Relaxed point defects in LaHf6N9 (P-31m)

Each is one defect in a periodic cell, named by the atoms that it adds and removes. Nearby atoms may have rearranged, and its site needn't be the most stable one. Unless it was free, the lattice is the bulk crystal's, which may come from another functional.

One N vacancy (Hf24La4N35), relaxed in PBEsol:
63
Lattice="-5.554 0 8.5761 -11.1081 0 0 16.6621 -9.6199 0" pbc="T T T"
La 8.331 -4.859 0
La 2.777 -4.761 0
La -0.03 0 0.014
N 6.43 -8.097 1.936
N 12.006 -8.077 1.89
N 9.22 -6.36 1.891
N 3.664 -6.342 1.874
N 0.991 -4.802 1.896
N 6.545 -4.818 1.896
N -1.89 -3.278 1.874
N 3.666 -3.259 1.891
N -4.656 -1.543 1.89
N 0.876 -1.523 1.936
N -7.321 0 1.865
N -1.759 0 1.934
Hf 4.572 -7.921 2.838
Hf -0.982 -1.698 2.838
Hf -9.148 0 2.827
Hf 10.19 -7.992 2.88
Hf 1.825 -6.418 2.877
Hf 7.387 -6.445 2.896
Hf -0.908 -4.829 2.886
Hf 4.646 -4.79 2.886
Hf -3.729 -3.202 2.877
Hf 1.833 -3.175 2.896
Hf -6.472 -1.628 2.88
Hf -3.67 0 2.894
N 2.779 -8.021 4.289
N 8.329 -8.021 4.287
N 0 -6.415 4.288
N 5.554 -6.417 4.288
N -2.777 -4.81 4.288
N 2.777 -4.81 4.288
N -5.554 -3.205 4.288
N 0 -3.202 4.288
N -8.333 -1.599 4.287
N -2.775 -1.599 4.289
N -5.554 0 4.288
Hf 0.918 -7.992 5.696
Hf 6.536 -7.921 5.738
Hf -1.825 -6.418 5.699
Hf 3.721 -6.445 5.68
Hf -4.646 -4.79 5.69
Hf 0.908 -4.829 5.69
Hf -7.379 -3.202 5.699
Hf -1.833 -3.175 5.68
Hf -10.126 -1.698 5.738
Hf -4.636 -1.628 5.696
Hf -13.068 0 5.749
Hf -7.438 0 5.682
N 4.678 -8.097 6.64
N -11.984 -1.523 6.64
N -9.349 0 6.642
N -0.898 -8.077 6.686
N 1.888 -6.36 6.685
N -3.664 -6.342 6.702
N -6.545 -4.818 6.68
N -0.991 -4.802 6.68
N -9.218 -3.278 6.702
N -3.666 -3.259 6.685
N -6.452 -1.543 6.686
N -14.895 0 6.711
La -11.078 0 8.562
